Relaxed crystal structures

Ca5Fe3O12 (P-1), relaxed in r2SCAN+U:
{"group": "P-1", "cell": {"a": 5.426, "b": 5.403, "c": 7.889, "alpha": 91.04, "beta": 90.14, "gamma": 89.56}, "sites": [["Ca", "2i", 1.003, 0.036, 0.2696], ["Ca", "2i", 0.4981, 0.5415, 0.2691], ["Ca", "1c", 0, 0.5, 0], ["Fe", "1d", 0.5, 0, 0], ["Fe", "1g", 0, 0.5, 0.5], ["Fe", "1f", 0.5, 0, 0.5], ["O", "2i", 0.3677, 0.6913, 0.9739], ["O", "2i", 0.2001, 0.1331, 0.9687], ["O", "2i", 0.214, 0.2168, 0.5422], ["O", "2i", 0.2842, 0.7156, 0.5403], ["O", "2i", 0.0706, 0.4782, 0.2766], ["O", "2i", 0.4279, 0.9802, 0.2713]]}

Ca2Fe3O7 (C2/m), relaxed in r2SCAN+U:
{"group": "C2/m", "cell": {"a": 9.953, "b": 3.019, "c": 8.885, "beta": 105.79}, "sites": [["Ca", "4i", 0.3086, 0, 0.1979], ["Fe", "2a", 0, 0, 0], ["Fe", "4i", 0.114, 0, 0.4188], ["O", "4i", 0.9909, 0, 0.2117], ["O", "4i", 0.6398, 0, 0.043], ["O", "4i", 0.7373, 0, 0.376], ["O", "2d", 0, 0.5, 0.5]]}

CaFeO3 (R3), relaxed in r2SCAN+U:
{"group": "R3", "cell": {"a": 5.252, "c": 14.869}, "sites": [["Ca", "3a", 0, 0, 0.358], ["Ca", "3a", 0, 0, 0.6259], ["Fe", "3a", 0, 0, 0.1483], ["Fe", "3a", 0, 0, 0.8345], ["O", "9b", 0.3029, 0.0375, 0.2287], ["O", "9b", 0.3299, 0.2633, 0.0816]]}

Ca2Fe3O8 (C2), relaxed in r2SCAN+U:
{"group": "C2", "cell": {"a": 10.909, "b": 5.935, "c": 5.066, "beta": 109.48}, "sites": [["Ca", "4c", 0.2227, 0.505, 0.6654], ["Fe", "2b", 0, 0.003, 0.5], ["Fe", "2a", 0, 0.2567, 0], ["Fe", "2a", 0, 0.7394, 0], ["O", "4c", 0.0966, 0.2275, 0.3834], ["O", "4c", 0.1023, 0.7896, 0.4043], ["O", "4c", 0.1015, 0.0227, 0.9176], ["O", "4c", 0.1088, 0.4816, 0.9718]]}

CaFe3O6 (R3), relaxed in r2SCAN+U:
{"group": "R3", "cell": {"a": 5.183, "c": 27.354}, "sites": [["Ca", "3a", 0, 0, 0.3937], ["Ca", "3a", 0, 0, 0.1428], ["Fe", "3a", 0, 0, 0.0071], ["Fe", "3a", 0, 0, 0.76], ["Fe", "3a", 0, 0, 0.5138], ["Fe", "3a", 0, 0, 0.2575], ["Fe", "3a", 0, 0, 0.904], ["Fe", "3a", 0, 0, 0.6558], ["O", "9b", 0.7557, 0.6484, 0.0454], ["O", "9b", 0.5674, -0.0029, 0.1265], ["O", "9b", 0.0097, 0.3191, 0.2119], ["O", "9b", 0.9698, 0.6497, 0.2942]]}

Ca3Fe5O12 (R3), relaxed in r2SCAN+U:
{"group": "R3", "cell": {"a": 5.286, "c": 26.583}, "sites": [["Ca", "3a", 0, 0, 0.391], ["Ca", "3a", 0, 0, 0.14], ["Ca", "3a", 0, 0, 0.8859], ["Fe", "3a", 0, 0, 0.0063], ["Fe", "3a", 0, 0, 0.7611], ["Fe", "3a", 0, 0, 0.5106], ["Fe", "3a", 0, 0, 0.2593], ["Fe", "3a", 0, 0, 0.6553], ["O", "9b", 0.7585, 0.6533, 0.0469], ["O", "9b", 0.5615, -0.0044, 0.1319], ["O", "9b", 0.0922, 0.3245, 0.2125], ["O", "9b", 0.9722, 0.6651, 0.2989]]}
